Relaxed structures from a DFT study of an adatom of Te on free-standing monolayer 2H-WTe2

They can include metastable forms and reference structures, such as a clean host or a free molecule. Learned potentials proposed many of the starting structures, and made any amorphous part.

A slab (Te73W36, charge +2), relaxed in r2SCAN+rVV10:
109
Lattice="21.2283 0 0 -10.6142 18.3843 0 0 0 20" pbc="T T F"
Te 3.557 2.04 6.98
Te 7.085 2.045 7.014
Te 10.608 2.038 7.029
Te 14.144 2.045 7.022
Te 17.669 2.032 6.983
Te -1.774 5.13 6.973
Te 1.775 5.126 6.98
Te 8.846 5.108 7.021
Te 12.377 5.104 7.02
Te 15.918 5.103 7.032
Te -3.543 8.172 7.022
Te 3.543 8.179 7.014
Te 7.077 8.172 7.021
Te 10.606 8.167 7.018
Te 14.145 8.174 7.021
Te -5.309 11.235 7.022
Te -1.771 11.24 7.02
Te 1.768 11.236 7.025
Te 5.299 11.234 7.029
Te 8.839 11.232 7.02
Te 12.382 11.229 7.021
Te -7.079 14.296 7.022
Te -3.535 14.295 7.02
Te -0.005 14.297 7.032
Te 3.533 14.3 7.025
Te 7.073 14.292 7.022
Te 10.609 14.3 7.032
Te -8.829 17.349 6.973
Te -1.769 17.363 7.025
Te 1.767 17.359 7.025
Te 8.824 17.352 6.983
Te -0.004 2.042 7.121
Te 5.298 5.103 7.051
Te 0 8.161 7.054
Te -5.316 17.369 7.054
Te 5.308 17.365 7.052
W 3.481 0.033 8.823
W 7.09 0.019 8.828
W 14.137 0.014 8.831
W 17.725 0.021 8.832
W 5.302 3.018 8.823
W 15.937 3.038 8.819
W 1.887 3.133 8.809
W 8.84 3.07 8.827
W 12.377 3.064 8.827
W 19.329 3.148 8.804
W -3.513 6.118 8.818
W -0.001 6.064 8.823
W 3.495 6.148 8.823
W 7.087 6.135 8.826
W 10.616 6.129 8.825
W 14.142 6.133 8.822
W -1.79 9.208 8.826
W 1.791 9.196 8.828
W 5.309 9.186 8.827
W 8.846 9.195 8.825
W 12.369 9.185 8.824
W 15.919 9.192 8.824
W -0.001 12.249 8.83
W 10.612 12.246 8.822
W -3.542 12.255 8.828
W 3.531 12.264 8.831
W 7.072 12.252 8.827
W 14.15 12.256 8.824
W -8.843 15.348 8.818
W -5.305 15.296 8.826
W -1.777 15.324 8.83
W 1.766 15.319 8.832
W 5.311 15.302 8.831
W 8.83 15.348 8.819
W 10.621 18.231 8.804
W 0.003 18.376 8.831
Te -0.016 2.035 10.399
Te 7.08 2.047 10.639
Te 10.609 2.041 10.628
Te 14.151 2.052 10.63
Te 5.296 5.102 10.597
Te 8.846 5.11 10.631
Te 12.38 5.107 10.629
Te 15.922 5.103 10.608
Te -3.544 8.164 10.625
Te -0.002 8.155 10.598
Te 3.543 8.174 10.639
Te 7.078 8.171 10.631
Te 10.608 8.168 10.632
Te 14.146 8.172 10.625
Te -5.311 11.233 10.629
Te -1.774 11.237 10.636
Te 1.768 11.233 10.635
Te 5.302 11.233 10.628
Te 8.843 11.234 10.629
Te 12.38 11.23 10.626
Te -7.086 14.298 10.625
Te -3.539 14.295 10.636
Te -0.007 14.296 10.63
Te 3.535 14.3 10.637
Te 7.082 14.294 10.63
Te 10.61 14.303 10.608
Te -5.323 17.37 10.598
Te -1.772 17.364 10.635
Te 1.767 17.361 10.637
Te 5.311 17.366 10.612
Te 3.545 2.046 10.66
Te 17.682 2.046 10.661
Te -1.777 5.115 10.661
Te 1.775 5.113 10.66
Te -8.843 17.354 10.661
Te 8.843 17.355 10.661
Te -0.12 1.971 13.027

A slab (Te73W36, charge +2), relaxed in r2SCAN+rVV10:
109
Lattice="21.2283 0 0 -10.6142 18.3843 0 0 0 20" pbc="T T F"
Te 3.54 2.044 7.026
Te 7.083 2.042 7.02
Te 10.611 2.046 7.019
Te 14.159 2.043 7.04
Te 0.001 2.067 6.976
Te 17.688 2.061 6.982
Te 1.774 5.107 7.022
Te 5.31 5.112 7.02
Te 8.851 5.111 7.017
Te 12.384 5.109 7.02
Te 15.915 5.114 7.017
Te -3.536 8.171 7.025
Te -0.002 8.175 7.022
Te 3.539 8.175 7.025
Te 7.078 8.166 7.019
Te 10.616 8.169 7.02
Te 14.158 8.174 7.027
Te -5.306 11.235 7.026
Te -1.765 11.237 7.03
Te 1.767 11.232 7.02
Te 5.305 11.227 7.015
Te 8.848 11.24 7.045
Te 12.387 11.224 7.016
Te -3.534 14.295 7.021
Te -0.004 14.298 7.019
Te 7.063 14.281 6.973
Te 10.628 14.284 6.983
Te -8.823 17.351 6.976
Te -5.305 17.366 7.022
Te -1.765 17.361 7.023
Te 1.764 17.364 7.016
Te 5.286 17.358 6.972
Te -1.769 5.101 7.051
Te -7.081 14.301 7.05
Te 3.549 14.305 7.055
Te 8.849 17.364 7.117
W 10.619 0.005 8.824
W 0.138 0.078 8.801
W 17.563 0.063 8.805
W 19.458 3.016 8.828
W 1.744 3.051 8.817
W 5.316 3.069 8.82
W 8.844 3.074 8.823
W 12.373 3.068 8.822
W 15.961 3.075 8.819
W 0.018 6.138 8.828
W 3.538 6.132 8.824
W 7.083 6.121 8.823
W 10.617 6.129 8.824
W 14.15 6.13 8.826
W 17.67 6.128 8.829
W -5.298 9.196 8.83
W -1.77 9.193 8.83
W 1.765 9.19 8.828
W 5.315 9.193 8.825
W 8.844 9.179 8.823
W 12.382 9.188 8.827
W 3.54 12.23 8.825
W 14.142 12.238 8.828
W -3.539 12.255 8.83
W 0.01 12.262 8.828
W 7.049 12.282 8.82
W 10.649 12.282 8.821
W 8.837 15.178 8.806
W -5.288 15.33 8.827
W -1.771 15.319 8.827
W 1.746 15.332 8.824
W 12.338 15.343 8.826
W 5.372 15.356 8.82
W -7.1 18.371 8.816
W -3.535 18.382 8.824
W 3.552 18.353 8.818
Te 8.859 17.372 10.398
Te 3.538 2.043 10.611
Te 7.08 2.044 10.624
Te 10.612 2.046 10.627
Te 14.161 2.04 10.601
Te -1.768 5.097 10.607
Te 1.776 5.099 10.624
Te 5.31 5.109 10.625
Te 8.85 5.11 10.631
Te 12.383 5.106 10.629
Te 15.914 5.106 10.634
Te -3.536 8.169 10.635
Te 0 8.173 10.635
Te 3.541 8.174 10.627
Te 7.078 8.166 10.628
Te 10.614 8.169 10.63
Te 14.155 8.173 10.628
Te -5.308 11.236 10.634
Te -1.764 11.239 10.629
Te 1.77 11.233 10.634
Te 5.309 11.23 10.632
Te 8.847 11.243 10.599
Te 12.381 11.226 10.636
Te -7.085 14.305 10.605
Te -3.535 14.298 10.635
Te -0.002 14.301 10.635
Te 3.555 14.309 10.592
Te -5.311 17.372 10.623
Te -1.765 17.365 10.626
Te 1.769 17.367 10.629
Te 0.006 2.049 10.66
Te 17.684 2.045 10.659
Te 7.073 14.288 10.659
Te 10.614 14.29 10.658
Te -8.836 17.363 10.659
Te 5.298 17.365 10.659
Te 8.937 17.445 13.028

A slab (Te73W36, charge +1, net moment 1 μB), relaxed in r2SCAN+rVV10:
109
Lattice="21.2283 0 0 -10.6142 18.3843 0 0 0 20" pbc="T T F"
Te 10.615 2.044 7.013
Te 14.149 2.041 7.013
Te 17.692 2.039 7.042
Te -0.004 2.064 6.972
Te 3.545 2.063 6.977
Te -1.773 5.111 7.011
Te 5.312 5.114 7.009
Te 8.846 5.108 7.013
Te 12.38 5.105 7.028
Te 15.918 5.109 7.013
Te -3.538 8.171 7.032
Te 0 8.174 7.014
Te 3.537 8.172 7.017
Te 7.071 8.17 7.036
Te 10.611 8.169 7.013
Te 14.152 8.167 7.013
Te -5.306 11.23 7.011
Te -1.767 11.233 7.014
Te 1.766 11.233 7.038
Te 5.303 11.235 7.018
Te 8.841 11.228 7.011
Te 12.381 11.238 7.042
Te -7.059 14.285 6.972
Te 0 14.298 7.017
Te 3.537 14.296 7.017
Te 10.597 14.287 6.977
Te -5.286 17.36 6.977
Te -1.76 17.364 7.009
Te 1.766 17.359 7.036
Te 5.299 17.363 7.011
Te 8.826 17.354 6.976
Te 7.07 2.039 7.053
Te 1.769 5.098 7.057
Te -3.546 14.304 7.058
Te 7.08 14.301 7.054
Te -8.844 17.363 7.117
W 10.601 0.01 8.822
W 14.161 0.005 8.822
W 3.661 0.071 8.805
W 21.103 0.077 8.801
W 1.77 2.998 8.819
W -1.732 3.071 8.814
W 5.263 3.085 8.818
W 8.865 3.076 8.821
W 12.384 3.052 8.821
W 15.903 3.074 8.818
W -0.028 6.144 8.822
W 3.566 6.139 8.823
W 7.078 6.112 8.823
W 10.604 6.135 8.821
W 14.157 6.131 8.82
W 17.689 6.114 8.82
W -1.758 9.199 8.823
W 1.768 9.175 8.825
W 5.291 9.202 8.825
W 8.854 9.197 8.822
W 12.383 9.171 8.818
W 15.908 9.198 8.82
W -3.539 12.224 8.822
W 7.08 12.228 8.824
W -7.052 12.285 8.814
W -0.015 12.264 8.825
W 3.547 12.262 8.826
W 10.584 12.285 8.815
W 12.387 15.173 8.801
W -1.746 15.34 8.823
W 1.77 15.302 8.825
W 5.285 15.338 8.824
W 8.891 15.347 8.822
W -5.364 15.354 8.819
W -3.542 18.335 8.818
W 7.086 18.343 8.814
Te -8.852 17.359 10.396
Te 7.069 2.039 10.587
Te 10.615 2.045 10.63
Te 14.152 2.043 10.627
Te 17.695 2.038 10.59
Te -1.774 5.104 10.627
Te 1.767 5.092 10.587
Te 5.312 5.11 10.635
Te 8.848 5.107 10.63
Te 12.381 5.105 10.613
Te 15.918 5.107 10.626
Te -3.54 8.169 10.61
Te -0.002 8.171 10.633
Te 3.537 8.17 10.633
Te 7.074 8.17 10.611
Te 10.614 8.17 10.627
Te 14.151 8.168 10.626
Te -5.312 11.232 10.627
Te -1.77 11.233 10.634
Te 1.765 11.233 10.614
Te 5.306 11.235 10.634
Te 8.849 11.231 10.63
Te 12.381 11.241 10.59
Te -3.552 14.305 10.587
Te -0.002 14.299 10.633
Te 3.538 14.298 10.634
Te 7.085 14.304 10.594
Te -1.764 17.366 10.635
Te 1.767 17.362 10.611
Te 5.306 17.368 10.63
Te -0.007 2.05 10.654
Te 3.545 2.05 10.656
Te -7.073 14.29 10.654
Te 10.613 14.291 10.654
Te -5.298 17.366 10.655
Te 8.838 17.365 10.654
Te -8.913 17.328 13.028

A slab (Te73W36), relaxed in r2SCAN+rVV10:
109
Lattice="21.2283 0 0 -10.6142 18.3843 0 0 0 20" pbc="T T F"
Te 10.616 2.042 7.006
Te 14.152 2.042 7.006
Te -0.003 2.061 6.973
Te 3.543 2.061 6.973
Te -1.771 5.113 7.003
Te 5.311 5.113 7.003
Te 8.847 5.108 7.006
Te 15.922 5.108 7.006
Te 0.003 8.172 7.009
Te 3.538 8.172 7.009
Te 10.615 8.17 7.006
Te 14.154 8.17 7.006
Te -5.302 11.229 7.002
Te -1.766 11.235 7.009
Te 5.306 11.235 7.009
Te 8.842 11.229 7.002
Te -7.061 14.286 6.972
Te 0.002 14.296 7.009
Te 3.538 14.296 7.009
Te 10.601 14.286 6.973
Te -5.288 17.357 6.973
Te -1.761 17.362 7.003
Te 5.301 17.362 7.003
Te 8.828 17.357 6.973
Te 7.071 2.039 7.07
Te 17.697 2.039 7.07
Te 1.77 5.099 7.077
Te 12.384 5.107 7.055
Te -3.535 8.172 7.059
Te 7.075 8.172 7.059
Te 1.77 11.235 7.062
Te 12.384 11.242 7.07
Te -3.544 14.303 7.077
Te 7.084 14.303 7.078
Te -8.845 17.362 7.137
Te 1.77 17.36 7.059
W 10.581 0.02 8.823
W 14.187 0.02 8.823
W 3.675 0.078 8.808
W 21.093 0.078 8.808
W 1.77 2.982 8.821
W 12.384 3.026 8.822
W -1.707 3.093 8.818
W 5.248 3.093 8.818
W 8.885 3.086 8.82
W 15.883 3.086 8.821
W 7.078 6.088 8.823
W 10.583 6.147 8.822
W 14.186 6.147 8.822
W 17.691 6.088 8.823
W -0.046 6.152 8.824
W 3.586 6.152 8.824
W 12.384 9.147 8.82
W -1.731 9.213 8.825
W 1.77 9.152 8.827
W 5.272 9.213 8.826
W 8.881 9.211 8.823
W 15.888 9.211 8.823
W -3.54 12.203 8.824
W 7.08 12.203 8.824
W -7.019 12.294 8.818
W -0.033 12.276 8.827
W 3.573 12.276 8.827
W 10.559 12.294 8.818
W 12.384 15.162 8.808
W -1.724 15.349 8.824
W 1.77 15.278 8.826
W 5.264 15.349 8.824
W -5.377 15.361 8.821
W 8.917 15.361 8.821
W -3.542 18.317 8.818
W 7.082 18.317 8.818
Te -8.844 17.362 10.39
Te 7.07 2.038 10.569
Te 10.615 2.044 10.638
Te 14.153 2.044 10.638
Te 17.698 2.038 10.569
Te -1.771 5.108 10.642
Te 1.77 5.093 10.571
Te 5.312 5.108 10.642
Te 8.847 5.106 10.638
Te 12.384 5.107 10.588
Te 15.921 5.106 10.638
Te -3.537 8.171 10.588
Te 0.002 8.17 10.643
Te 3.539 8.17 10.643
Te 7.077 8.171 10.588
Te 10.616 8.17 10.638
Te 14.152 8.17 10.638
Te -5.307 11.231 10.642
Te -1.768 11.235 10.643
Te 1.77 11.235 10.592
Te 5.308 11.235 10.643
Te 8.847 11.231 10.642
Te 12.384 11.243 10.569
Te -3.548 14.305 10.57
Te 0 14.298 10.643
Te 3.54 14.298 10.643
Te 7.089 14.305 10.571
Te -1.765 17.365 10.642
Te 1.77 17.363 10.588
Te 5.305 17.365 10.642
Te -0.005 2.049 10.662
Te 3.545 2.049 10.662
Te -7.072 14.29 10.662
Te 10.612 14.29 10.662
Te -5.297 17.364 10.662
Te 8.837 17.364 10.662
Te -8.842 17.366 13.028

A slab (Te73W36), relaxed in r2SCAN+rVV10:
109
Lattice="21.2283 0 0 -10.6142 18.3843 0 0 0 20" pbc="T T F"
Te 10.615 2.042 7.005
Te 14.151 2.042 7.005
Te -0.004 2.061 6.973
Te 3.543 2.061 6.972
Te -1.772 5.113 7.002
Te 5.31 5.113 7.002
Te 8.845 5.107 7.005
Te 12.383 5.106 7.047
Te 15.921 5.107 7.005
Te 0.001 8.172 7.008
Te 3.536 8.172 7.008
Te 10.613 8.169 7.005
Te 14.153 8.169 7.005
Te -5.303 11.228 7.002
Te -1.767 11.234 7.008
Te 5.305 11.235 7.008
Te 8.841 11.228 7.002
Te -7.062 14.285 6.973
Te 0.001 14.296 7.008
Te 3.537 14.296 7.008
Te 10.6 14.285 6.972
Te -5.288 17.356 6.972
Te -1.761 17.361 7.002
Te 5.3 17.361 7.002
Te 8.827 17.357 6.972
Te 7.071 2.039 7.062
Te 17.696 2.039 7.062
Te 1.769 5.099 7.069
Te -3.537 8.171 7.051
Te 7.074 8.171 7.051
Te 1.769 11.234 7.054
Te 12.383 11.24 7.062
Te -3.545 14.302 7.069
Te 7.083 14.302 7.069
Te -8.845 17.363 7.13
Te 1.769 17.36 7.052
W 10.585 0.017 8.82
W 14.182 0.017 8.82
W 3.67 0.076 8.805
W 21.097 0.075 8.806
W 1.769 2.989 8.818
W 12.383 3.031 8.819
W -1.714 3.09 8.815
W 5.252 3.091 8.815
W 8.88 3.083 8.817
W 15.887 3.083 8.818
W -0.042 6.149 8.821
W 3.58 6.148 8.821
W 7.077 6.093 8.819
W 10.586 6.143 8.818
W 14.18 6.144 8.819
W 17.689 6.093 8.82
W -1.738 9.21 8.822
W 1.769 9.158 8.823
W 5.275 9.21 8.822
W 8.875 9.208 8.82
W 12.383 9.152 8.817
W 15.891 9.208 8.819
W -3.541 12.208 8.821
W 7.079 12.209 8.821
W -7.026 12.29 8.815
W -0.03 12.272 8.823
W 3.568 12.273 8.824
W 10.563 12.29 8.815
W 12.383 15.168 8.806
W -1.73 15.345 8.821
W 1.769 15.283 8.822
W 5.268 15.345 8.821
W -5.372 15.357 8.818
W 8.911 15.357 8.818
W -3.542 18.322 8.815
W 7.081 18.322 8.816
Te -8.844 17.363 10.393
Te 7.069 2.038 10.571
Te 10.614 2.043 10.632
Te 14.152 2.043 10.633
Te 17.697 2.038 10.571
Te -1.773 5.108 10.637
Te 1.769 5.094 10.573
Te 5.311 5.107 10.637
Te 8.846 5.105 10.632
Te 12.383 5.106 10.59
Te 15.92 5.106 10.633
Te -3.539 8.17 10.59
Te 0 8.17 10.637
Te 3.538 8.17 10.637
Te 7.076 8.17 10.59
Te 10.615 8.169 10.632
Te 14.151 8.169 10.632
Te -5.308 11.23 10.636
Te -1.77 11.235 10.637
Te 1.769 11.234 10.594
Te 5.307 11.235 10.637
Te 8.846 11.23 10.636
Te 12.383 11.242 10.571
Te -3.549 14.304 10.573
Te -0.001 14.298 10.637
Te 3.539 14.298 10.637
Te 7.088 14.305 10.573
Te -1.766 17.364 10.637
Te 1.769 17.363 10.59
Te 5.304 17.365 10.637
Te -0.006 2.05 10.656
Te 3.544 2.049 10.657
Te -7.073 14.289 10.656
Te 10.611 14.29 10.657
Te -5.298 17.364 10.657
Te 8.836 17.364 10.657
Te -8.847 17.363 13.028

A slab (Te73W36), relaxed in HSE06:
109
Lattice="21.1208 0 0 -10.5604 18.2912 0 0 0 20" pbc="T T F"
Te -0.004 2.049 6.973
Te 3.525 2.049 6.974
Te 10.561 2.034 6.999
Te 14.081 2.034 6.999
Te -1.762 5.089 6.996
Te 5.283 5.089 6.997
Te 8.801 5.083 6.999
Te 15.841 5.083 6.999
Te 0.003 8.131 7.002
Te 3.52 8.131 7.002
Te 10.561 8.132 6.999
Te 14.081 8.132 6.999
Te -5.274 11.174 6.996
Te -1.756 11.179 7.003
Te 5.279 11.18 7.003
Te 8.796 11.175 6.996
Te -7.026 14.217 6.974
Te 0.003 14.225 7.002
Te 3.52 14.225 7.002
Te 10.55 14.217 6.974
Te -5.262 17.271 6.974
Te -1.751 17.275 6.996
Te 5.274 17.275 6.997
Te 8.785 17.272 6.973
Te 7.034 2.03 7.084
Te 17.608 2.03 7.085
Te 1.761 5.072 7.091
Te 12.321 5.083 7.069
Te -3.518 8.132 7.074
Te 7.04 8.132 7.074
Te 1.762 11.178 7.074
Te 12.321 11.189 7.085
Te -3.525 14.232 7.091
Te 7.049 14.233 7.092
Te 1.761 17.275 7.074
Te -8.799 17.276 7.151
W 10.513 0.031 8.821
W 14.13 0.031 8.821
W 3.662 0.082 8.813
W 20.981 0.082 8.813
W 1.76 2.953 8.822
W 12.321 2.996 8.819
W -1.687 3.089 8.818
W 5.21 3.089 8.818
W 8.852 3.08 8.819
W 15.789 3.08 8.819
W 7.041 6.042 8.821
W 17.601 6.042 8.82
W -0.059 6.129 8.822
W 3.58 6.129 8.823
W 10.514 6.127 8.819
W 14.128 6.127 8.819
W 1.761 9.091 8.824
W 12.321 9.089 8.819
W -1.709 9.175 8.823
W 5.231 9.175 8.823
W 8.85 9.176 8.82
W 15.792 9.176 8.82
W -3.521 12.128 8.822
W 7.044 12.128 8.823
W -6.968 12.238 8.818
W -0.045 12.222 8.824
W 3.568 12.223 8.824
W 10.491 12.239 8.818
W 12.323 15.082 8.814
W 1.762 15.186 8.823
W -5.359 15.291 8.821
W -1.701 15.28 8.822
W 5.223 15.28 8.823
W 8.883 15.292 8.822
W -3.52 18.211 8.818
W 7.043 18.21 8.818
Te -8.8 17.277 10.392
Te 7.035 2.03 10.553
Te 10.561 2.036 10.64
Te 14.081 2.036 10.64
Te 17.608 2.03 10.553
Te -1.763 5.085 10.645
Te 1.76 5.069 10.554
Te 5.284 5.085 10.645
Te 8.802 5.082 10.64
Te 12.321 5.083 10.569
Te 15.84 5.082 10.64
Te -3.52 8.131 10.569
Te 0.002 8.13 10.645
Te 3.521 8.13 10.645
Te 7.042 8.131 10.569
Te 10.562 8.131 10.64
Te 14.08 8.131 10.64
Te -5.278 11.175 10.645
Te -1.758 11.179 10.644
Te 1.762 11.178 10.574
Te 5.281 11.179 10.644
Te 8.8 11.175 10.646
Te 12.321 11.188 10.553
Te -3.527 14.233 10.555
Te 0.002 14.227 10.644
Te 3.521 14.227 10.645
Te 7.051 14.234 10.555
Te -1.754 17.278 10.646
Te 1.761 17.277 10.569
Te 5.276 17.278 10.645
Te -0.006 2.041 10.666
Te 3.528 2.042 10.665
Te -7.034 14.218 10.665
Te 10.558 14.219 10.666
Te -5.268 17.277 10.665
Te 8.79 17.278 10.666
Te -8.803 17.274 13.027

A slab (Te73W36, charge -1, net moment 1 μB), relaxed in r2SCAN+rVV10:
109
Lattice="21.2283 0 0 -10.6142 18.3843 0 0 0 20" pbc="T T F"
Te 10.614 2.039 7.033
Te 14.151 2.039 7.034
Te 0.007 2.062 7.025
Te 3.537 2.065 7.016
Te -1.77 5.108 7.037
Te 5.309 5.109 7.038
Te 8.845 5.105 7.028
Te 15.922 5.105 7.029
Te 0 8.172 7.04
Te 3.54 8.172 7.039
Te 10.614 8.172 7.03
Te 14.153 8.172 7.03
Te -5.303 11.231 7.026
Te -1.766 11.235 7.029
Te 5.304 11.235 7.029
Te 8.841 11.232 7.026
Te -7.062 14.296 6.996
Te 0.002 14.292 7.032
Te 3.535 14.291 7.032
Te 10.6 14.297 6.997
Te -5.271 17.346 6.97
Te 8.802 17.344 6.969
Te -1.756 17.357 7.027
Te 5.29 17.356 7.027
Te 7.073 2.026 7.089
Te 17.693 2.025 7.087
Te 1.77 5.117 7.064
Te 12.383 5.108 7.072
Te -3.538 8.172 7.073
Te 7.077 8.172 7.074
Te 1.769 11.235 7.074
Te 12.383 11.25 7.09
Te -3.546 14.303 7.102
Te 7.083 14.302 7.102
Te 1.768 17.353 7.069
Te -8.846 17.392 7.195
W 10.595 0.008 8.842
W 14.169 0.006 8.842
W 21.012 0.048 8.837
W 3.75 0.061 8.837
W 12.382 3.034 8.841
W -1.73 3.08 8.841
W 1.78 3.059 8.845
W 5.264 3.08 8.841
W 8.877 3.083 8.84
W 15.892 3.081 8.84
W -0.017 6.141 8.845
W 3.555 6.142 8.845
W 7.086 6.099 8.842
W 10.584 6.143 8.841
W 14.181 6.144 8.841
W 17.683 6.1 8.842
W -1.746 9.215 8.845
W 1.77 9.168 8.846
W 5.284 9.215 8.845
W 8.875 9.211 8.842
W 12.384 9.157 8.839
W 15.892 9.21 8.842
W -3.537 12.203 8.844
W 7.075 12.202 8.844
W -7.021 12.3 8.838
W -0.029 12.268 8.846
W 3.567 12.268 8.846
W 10.559 12.301 8.838
W 12.384 15.162 8.832
W -1.722 15.343 8.844
W 1.769 15.282 8.845
W 5.259 15.343 8.844
W -5.376 15.374 8.843
W 8.912 15.373 8.844
W -3.544 18.3 8.84
W 7.077 18.301 8.84
Te -8.846 17.393 10.378
Te 7.073 2.025 10.592
Te 10.614 2.04 10.649
Te 14.152 2.04 10.648
Te 17.693 2.025 10.594
Te -1.772 5.105 10.649
Te 1.77 5.115 10.627
Te 5.311 5.106 10.648
Te 12.383 5.108 10.61
Te -3.54 8.171 10.613
Te 7.079 8.172 10.613
Te 1.769 11.235 10.618
Te 12.383 11.251 10.588
Te -3.549 14.304 10.587
Te 7.086 14.303 10.587
Te 1.768 17.355 10.617
Te 0.003 2.056 10.661
Te 3.54 2.059 10.671
Te 8.846 5.104 10.655
Te 15.921 5.104 10.653
Te -0.002 8.171 10.65
Te 3.541 8.171 10.652
Te 10.616 8.172 10.651
Te 14.151 8.172 10.651
Te -5.308 11.233 10.658
Te -1.768 11.235 10.661
Te 5.306 11.234 10.662
Te 8.847 11.234 10.658
Te -7.073 14.299 10.683
Te 0.002 14.293 10.659
Te 3.535 14.293 10.659
Te 10.611 14.3 10.682
Te -5.275 17.352 10.714
Te -1.758 17.36 10.657
Te 5.293 17.36 10.658
Te 8.807 17.35 10.715
Te -8.841 17.336 13.031

A slab (Te73W36, charge -1, net moment 1 μB), relaxed in r2SCAN+rVV10:
109
Lattice="21.2283 0 0 -10.6142 18.3843 0 0 0 20" pbc="T T F"
Te 3.541 2.042 6.844
Te 7.079 2.04 6.848
Te 14.154 2.039 6.847
Te 1.77 5.11 6.844
Te 8.848 5.106 6.849
Te 12.388 5.106 6.85
Te 3.537 8.176 6.848
Te 7.077 8.174 6.848
Te 8.847 11.24 6.85
Te 7.073 14.303 6.847
Te -0.008 2.038 6.868
Te 10.616 2.04 6.855
Te 17.698 2.039 6.853
Te -1.766 5.097 6.858
Te 5.307 5.107 6.852
Te 15.929 5.105 6.856
Te -3.533 8.168 6.857
Te -0.001 8.165 6.862
Te 10.618 8.173 6.853
Te 14.158 8.173 6.851
Te -5.304 11.237 6.86
Te -1.768 11.235 6.856
Te 1.768 11.236 6.855
Te 5.306 11.239 6.855
Te 12.387 11.239 6.851
Te -7.076 14.306 6.857
Te -3.537 14.3 6.856
Te 0.001 14.3 6.86
Te 3.539 14.304 6.855
Te 10.617 14.307 6.856
Te -8.852 17.371 6.858
Te -5.313 17.365 6.862
Te -1.769 17.362 6.855
Te 1.774 17.362 6.855
Te 5.321 17.371 6.872
Te 8.845 17.372 6.853
W 1.782 3.072 8.631
W 5.313 3.059 8.645
W 8.844 3.064 8.648
W 12.389 3.064 8.648
W 15.921 3.054 8.642
W 3.536 6.136 8.645
W 7.081 6.131 8.645
W 10.617 6.126 8.647
W 14.153 6.131 8.647
W 5.307 9.191 8.648
W 8.845 9.195 8.647
W 12.389 9.196 8.649
W 7.078 12.262 8.648
W 10.617 12.256 8.647
W 8.836 15.326 8.642
W 3.53 0.009 8.656
W 7.079 0.003 8.652
W 14.148 0.006 8.655
W 17.713 0.013 8.669
W 19.446 3.058 8.666
W -3.528 6.127 8.655
W 0.003 6.117 8.656
W -5.303 9.19 8.653
W -1.771 9.196 8.656
W 1.773 9.194 8.652
W -7.076 12.261 8.653
W -3.533 12.26 8.656
W 0 12.255 8.656
W 3.535 12.261 8.652
W -8.841 15.33 8.655
W -5.305 15.318 8.656
W -1.771 15.321 8.656
W 1.772 15.322 8.656
W 5.31 15.314 8.655
W 0.002 18.38 8.652
W 10.602 18.376 8.667
Te 10.617 2.044 10.444
Te 5.307 5.107 10.438
Te 8.847 5.108 10.445
Te 12.387 5.107 10.445
Te 15.925 5.099 10.443
Te 0.002 8.164 10.448
Te 3.54 8.17 10.45
Te 7.078 8.172 10.445
Te 10.616 8.172 10.442
Te 14.154 8.169 10.449
Te -5.307 11.235 10.449
Te 5.31 11.237 10.444
Te 8.847 11.238 10.445
Te 12.383 11.238 10.449
Te 10.609 14.306 10.443
Te -5.312 17.369 10.448
Te 5.315 17.368 10.45
Te -0.016 2.034 10.478
Te 7.076 2.045 10.45
Te 14.158 2.046 10.452
Te 17.691 2.05 10.486
Te 3.535 2.052 10.451
Te -1.765 5.098 10.466
Te 1.775 5.101 10.451
Te -3.535 8.167 10.454
Te -1.768 11.235 10.456
Te 1.771 11.234 10.452
Te -7.078 14.304 10.454
Te -3.537 14.301 10.456
Te 0.001 14.3 10.451
Te 3.541 14.301 10.454
Te 7.082 14.303 10.452
Te -8.851 17.371 10.466
Te -1.769 17.365 10.452
Te 1.772 17.365 10.454
Te 8.851 17.36 10.486
Te 20.209 1.451 13.156
